Relaxed structures: Cmc21 Bi2SiO5(100) on I-4 Cu2ZnSnS4(100)

2 cells of Bi2SiO5(100) on 1 of Cu2ZnSnS4(100), with [010] along [010]; the film is strained by +1.4% and −1.3% in the plane and +0.5% along its normal. The learned potential PET-MAD placed the film on the substrate, for up to three pairs of terminations. DFT then relaxed up to 6 Å on each side of the interface, with the rest of the substrate held and the rest of the film rigid, and the same atoms of each slab alone.

The interface (24 Bi, 18 Cu, 60 O, 36 S, 12 Si, 9 Sn and 9 Zn atoms), relaxed in r2SCAN+rVV10:
168
Lattice="5.3958 0 0 0 10.7689 0 0 0 60.48" pbc="T T F"
S 1.843 4.797 6.649
S 3.369 6.274 6.752
Sn 2.123 8.341 7.863
Zn 5.387 5.524 8.038
Cu 2.264 3.329 8.238
Cu 0.347 10.395 8.628
S 1.499 1.409 9.171
S 4.068 4.079 9.324
S 4.008 9.297 9.336
S 1.252 6.74 9.547
Cu 2.706 5.37 10.642
Zn 2.773 10.751 10.635
Sn 0.036 2.68 10.726
Cu 5.345 8.118 10.789
S 4.066 6.667 11.993
S 1.294 9.521 12.004
S 4.011 1.289 12.119
S 1.458 4.083 12.102
Cu 0 0 13.399
Cu 2.698 2.692 13.399
Zn 0 5.385 13.399
Sn 2.698 8.077 13.399
S 1.393 1.3 14.669
S 3.968 4.085 14.704
S 1.305 6.684 14.826
S 4.125 9.469 14.792
Zn 2.698 0 16.097
Sn 0 2.692 16.097
Cu 2.698 5.385 16.097
Cu 0 8.077 16.097
S 4.091 6.684 17.367
S 1.27 9.469 17.402
S 4.003 1.3 17.524
S 1.428 4.085 17.489
Cu 0 0 18.795
Cu 2.698 2.692 18.795
Zn 0 5.385 18.795
Sn 2.698 8.077 18.795
S 1.393 1.3 20.065
S 3.968 4.085 20.1
S 1.305 6.684 20.222
S 4.125 9.469 20.187
Zn 2.698 0 21.493
Sn 0 2.692 21.493
Cu 2.698 5.385 21.493
Cu 0 8.077 21.493
S 4.091 6.684 22.763
S 1.27 9.469 22.798
S 4.003 1.3 22.92
S 1.428 4.085 22.885
Cu 0 0 24.19
Cu 2.698 2.692 24.19
Zn 0 5.385 24.19
Sn 2.698 8.077 24.19
S 1.417 1.26 25.488
S 3.977 4.072 25.467
S 1.291 6.698 25.621
S 4.125 9.489 25.568
Cu 2.764 5.423 26.83
Sn 5.382 2.661 26.863
Cu 5.362 8.093 26.873
Zn 2.736 10.736 26.956
S 1.483 4.059 28.147
S 4.022 6.772 28.159
S 1.278 9.424 28.204
S 4.019 1.315 28.398
Zn 0.133 5.494 29.318
Cu 0.151 0.104 29.536
Cu 2.846 2.901 29.509
Sn 2.495 7.989 29.747
O 1.484 6.34 30.511
S 4.279 4.2 30.689
S 4.207 9.46 30.708
O 1.086 0.787 31.194
O 1.727 3.321 31.486
O 1.631 8.657 31.61
Bi 2.39 5.145 32.149
Bi 2.342 10.517 32.435
Bi 0.144 2.43 32.457
Bi 0.053 7.848 32.672
O 0.254 4.443 33.69
O 0.206 9.769 33.698
O 1.747 1.715 33.926
O 1.665 7.21 34.018
O 3.633 3.331 34.926
O 3.862 6.02 34.914
O 3.908 0.641 34.968
Si 4.733 4.591 35.002
O 3.653 8.696 34.96
Si 2.813 1.913 35.103
Si 2.795 7.28 35.139
Si 4.716 9.975 35.055
O 0.054 4.513 36.451
O 0.101 9.882 36.455
O 2.199 1.832 36.594
O 2.232 7.215 36.645
Bi 5.335 2.189 37.567
Bi 2.325 4.871 37.584
Bi 5.335 7.574 37.567
Bi 2.325 10.255 37.584
O 1.062 0.716 38.85
O 1.062 6.101 38.85
O 3.76 0.715 38.886
O 1.179 3.411 38.854
O 3.877 3.41 38.883
O 3.76 6.099 38.886
O 1.179 8.795 38.854
O 3.877 8.795 38.883
Bi 2.635 2.185 40.167
Bi 5.022 4.87 40.153
Bi 2.635 7.57 40.167
Bi 5.022 10.255 40.153
O 4.763 1.771 41.277
O 2.875 4.452 41.274
O 4.763 7.155 41.277
O 2.875 9.836 41.274
O 1.272 0.635 42.672
Si 0.159 1.879 42.672
O 0.984 3.319 42.673
Si 2.084 4.575 42.67
O 1.272 6.02 42.672
Si 0.159 7.263 42.672
O 0.984 8.704 42.673
Si 2.084 9.959 42.67
O 4.761 1.77 44.066
O 2.881 4.452 44.063
O 4.761 7.154 44.066
O 2.881 9.837 44.063
Bi 2.637 2.189 45.169
Bi 5.023 4.871 45.187
Bi 2.637 7.574 45.169
Bi 5.023 10.255 45.187
O 1.062 0.715 46.489
O 3.76 0.716 46.453
O 1.179 3.41 46.486
O 3.877 3.411 46.456
O 1.062 6.099 46.489
O 3.76 6.101 46.453
O 1.179 8.795 46.486
O 3.877 8.795 46.456
Bi 5.333 2.185 47.77
Bi 2.324 4.87 47.755
Bi 5.333 7.57 47.77
Bi 2.324 10.255 47.755
O 2.271 1.818 48.786
O 5.354 4.498 48.788
O 2.271 7.202 48.786
O 5.354 9.883 48.788
Si 2.853 1.883 50.288
Si 4.772 4.574 50.29
Si 2.853 7.268 50.288
Si 4.772 9.959 50.29
O 3.961 0.635 50.487
O 3.664 3.326 50.495
O 3.961 6.019 50.487
O 3.664 8.71 50.495
O 1.724 1.666 51.418
O 0.501 4.359 51.423
O 1.724 7.051 51.418
O 0.501 9.744 51.423
Bi 0.133 2.256 52.857
Bi 2.099 4.948 52.853
Bi 0.133 7.64 52.857
Bi 2.099 10.332 52.853
O 0.586 0.498 53.847
O 1.645 3.193 53.847
O 0.586 5.883 53.847
O 1.645 8.577 53.847

The strained slab of Cmc21 Bi2SiO5(100) alone (24 Bi, 60 O and 12 Si atoms), relaxed in r2SCAN+rVV10:
96
Lattice="5.3958 0 0 0 10.7689 0 0 0 35.84" pbc="T T F"
O 0.611 0.506 6.761
O 1.69 3.197 6.766
O 0.612 5.89 6.761
O 1.689 8.581 6.766
Bi 0.157 2.276 7.731
Bi 2.139 4.969 7.734
Bi 0.157 7.66 7.731
Bi 2.138 10.353 7.734
O 1.746 1.684 9.183
O 0.54 4.379 9.176
O 1.747 7.068 9.183
O 0.539 9.763 9.176
O 3.971 0.633 10.111
O 3.714 3.325 10.101
O 3.972 6.018 10.111
O 3.714 8.71 10.101
Si 2.878 1.897 10.31
Si 4.808 4.587 10.307
Si 2.878 7.282 10.309
Si 4.808 9.972 10.308
O 2.301 1.844 11.816
O 5.388 4.521 11.812
O 2.301 7.229 11.816
O 5.388 9.906 11.812
Bi 5.369 2.193 12.817
Bi 2.359 4.875 12.835
Bi 5.369 7.578 12.817
Bi 2.359 10.259 12.835
O 1.096 0.721 14.1
O 3.794 0.719 14.137
O 1.213 3.415 14.104
O 3.911 3.414 14.133
O 1.096 6.105 14.1
O 3.794 6.103 14.137
O 1.213 8.8 14.104
O 3.911 8.799 14.133
Bi 2.67 2.189 15.417
Bi 5.056 4.875 15.403
Bi 2.67 7.574 15.417
Bi 5.056 10.259 15.403
O 4.797 1.775 16.528
O 2.909 4.456 16.524
O 4.797 7.159 16.528
O 2.909 9.841 16.524
O 1.306 0.639 17.922
Si 0.193 1.883 17.922
O 1.018 3.323 17.923
Si 2.118 4.579 17.92
O 1.306 6.024 17.922
Si 0.193 7.267 17.922
O 1.018 8.708 17.923
Si 2.118 9.963 17.92
O 4.795 1.774 19.316
O 2.915 4.457 19.313
O 4.795 7.158 19.316
O 2.915 9.841 19.313
Bi 2.671 2.193 20.419
Bi 5.057 4.875 20.437
Bi 2.671 7.578 20.419
Bi 5.057 10.259 20.437
O 1.096 0.719 21.739
O 3.794 0.721 21.703
O 1.213 3.414 21.736
O 3.911 3.415 21.707
O 1.096 6.103 21.739
O 3.794 6.105 21.703
O 1.213 8.799 21.736
O 3.911 8.8 21.707
Bi 5.367 2.189 23.02
Bi 2.358 4.875 23.005
Bi 5.367 7.574 23.02
Bi 2.358 10.259 23.005
O 2.305 1.822 24.036
O 5.388 4.502 24.038
O 2.305 7.207 24.036
O 5.388 9.887 24.038
Si 2.887 1.888 25.538
Si 4.807 4.578 25.54
Si 2.887 7.272 25.538
Si 4.807 9.963 25.54
O 3.995 0.639 25.737
O 3.698 3.33 25.745
O 3.995 6.023 25.737
O 3.698 8.715 25.745
O 1.758 1.67 26.668
O 0.535 4.364 26.673
O 1.758 7.055 26.668
O 0.535 9.748 26.673
Bi 0.167 2.26 28.107
Bi 2.133 4.952 28.103
Bi 0.167 7.644 28.107
Bi 2.133 10.336 28.103
O 0.62 0.502 29.097
O 1.679 3.197 29.097
O 0.62 5.887 29.097
O 1.679 8.581 29.097

The interface (24 Bi, 18 Cu, 60 O, 36 S, 12 Si, 9 Sn and 9 Zn atoms), relaxed in r2SCAN+rVV10:
168
Lattice="5.3958 0 0 0 10.7689 0 0 0 60.48" pbc="T T F"
S 1.429 9.623 6.514
S 3.938 6.584 6.578
Sn 2.661 8.156 7.827
Cu 0.255 10.191 8.22
Zn 5.148 5.97 8.278
Cu 2.686 2.675 9.045
S 1.24 1.166 9.372
S 4.138 4.163 9.424
S 1.423 6.748 9.521
S 4.058 9.38 9.502
Cu 2.729 5.372 10.799
Cu 0.019 8.05 10.782
Zn 2.709 10.719 10.796
Sn 0.029 2.676 10.887
S 4.102 6.687 12.098
S 1.262 9.462 12.136
S 1.463 4.11 12.232
S 3.975 1.28 12.261
Cu 0 0 13.525
Cu 2.698 2.692 13.525
Zn 0 5.385 13.525
Sn 2.698 8.077 13.525
S 1.393 1.3 14.795
S 3.968 4.085 14.83
S 4.125 9.469 14.917
S 1.305 6.684 14.952
Zn 2.698 0 16.223
Sn 0 2.692 16.223
Cu 2.698 5.385 16.223
Cu 0 8.077 16.223
S 4.091 6.684 17.493
S 1.27 9.469 17.528
S 4.003 1.3 17.65
S 1.428 4.085 17.615
Cu 0 0 18.92
Cu 2.698 2.692 18.92
Zn 0 5.385 18.92
Sn 2.698 8.077 18.92
S 1.393 1.3 20.191
S 3.968 4.085 20.226
S 1.305 6.684 20.348
S 4.125 9.469 20.313
Zn 2.698 0 21.618
Sn 0 2.692 21.618
Cu 2.698 5.385 21.618
Cu 0 8.077 21.618
S 4.091 6.684 22.889
S 1.27 9.469 22.923
S 4.003 1.3 23.046
S 1.428 4.085 23.011
Cu 0 0 24.316
Cu 2.698 2.692 24.316
Zn 0 5.385 24.316
Sn 2.698 8.077 24.316
S 1.396 1.3 25.558
S 3.937 4.113 25.651
S 1.299 6.664 25.735
S 4.163 9.454 25.695
Sn 0.001 2.692 26.98
Cu 0.023 8.057 27.022
Zn 2.716 10.753 26.962
Cu 2.588 5.329 27.086
S 4.001 6.73 28.224
S 1.41 9.384 28.279
S 3.923 1.382 28.377
S 1.264 4.086 28.548
Cu 0.162 0.146 29.214
Cu 2.505 2.799 29.771
Zn 4.984 5.345 29.782
Sn 2.795 8.038 29.91
S 1.039 6.765 30.886
O 3.92 4.316 31.063
S 0.274 0.259 31.393
O 3.098 1.867 31.352
O 3.858 6.969 31.447
O 3.263 9.425 31.355
Bi 4.71 2.805 32.376
Bi 2.478 0.301 32.599
Bi 2.828 5.604 32.612
Bi 4.8 8.55 32.691
O 4.797 5.156 33.702
O 3.116 2.58 33.923
O 3.025 7.692 33.876
O 4.454 10.336 34.19
O 1.043 1.276 34.935
O 1.246 3.972 35.131
Si 0.172 5.239 35.113
O 1.012 6.673 35.134
O 1.307 9.363 35.066
Si 2.104 2.566 35.174
Si 2.108 7.922 35.191
Si 0.211 10.622 35.257
O 4.753 5.13 36.5
O 2.775 2.4 36.628
O 2.847 7.852 36.617
O 5.085 10.641 36.777
Bi 2.681 0.15 37.68
Bi 5.066 2.831 37.697
Bi 2.681 5.534 37.68
Bi 5.066 8.216 37.697
O 1.223 1.371 38.996
O 3.921 1.371 38.967
O 1.106 4.059 38.999
O 3.804 4.061 38.963
O 1.223 6.755 38.996
O 3.921 6.756 38.967
O 1.106 9.444 38.999
O 3.804 9.446 38.963
Bi 5.377 0.146 40.28
Bi 2.368 2.831 40.266
Bi 5.377 5.53 40.28
Bi 2.368 8.215 40.266
O 0.221 2.412 41.387
O 2.109 5.115 41.39
O 0.221 7.797 41.387
O 2.109 10.5 41.39
O 3.725 1.28 42.786
Si 4.826 2.535 42.783
O 4.013 3.98 42.785
Si 2.901 5.223 42.785
O 3.725 6.664 42.786
Si 4.826 7.919 42.783
O 4.013 9.364 42.785
Si 2.901 10.608 42.785
O 0.227 2.413 44.176
O 2.107 5.114 44.179
O 0.227 7.797 44.176
O 2.107 10.499 44.179
Bi 5.379 0.15 45.282
Bi 2.369 2.831 45.3
Bi 5.379 5.534 45.282
Bi 2.369 8.216 45.3
O 1.223 1.371 46.57
O 3.921 1.371 46.599
O 1.106 4.061 46.566
O 3.804 4.059 46.602
O 1.223 6.756 46.57
O 3.921 6.755 46.599
O 1.106 9.446 46.566
O 3.804 9.444 46.602
Bi 2.679 0.146 47.883
Bi 5.066 2.831 47.868
Bi 2.679 5.53 47.883
Bi 5.066 8.215 47.868
O 2.7 2.458 48.901
O 5.013 5.163 48.899
O 2.7 7.843 48.901
O 5.013 10.547 48.899
Si 2.119 2.534 50.403
Si 0.199 5.228 50.401
Si 2.119 7.919 50.403
Si 0.199 10.613 50.401
O 1.01 1.286 50.608
O 1.307 3.979 50.6
O 1.01 6.671 50.608
O 1.307 9.364 50.6
O 3.243 2.32 51.536
O 4.466 5.011 51.531
O 3.243 7.704 51.536
O 4.466 10.395 51.531
Bi 2.874 0.216 52.97
Bi 4.841 2.908 52.966
Bi 2.874 5.601 52.97
Bi 4.841 8.292 52.966
O 4.387 1.153 53.96
O 3.327 3.843 53.96
O 4.387 6.538 53.96
O 3.327 9.228 53.96
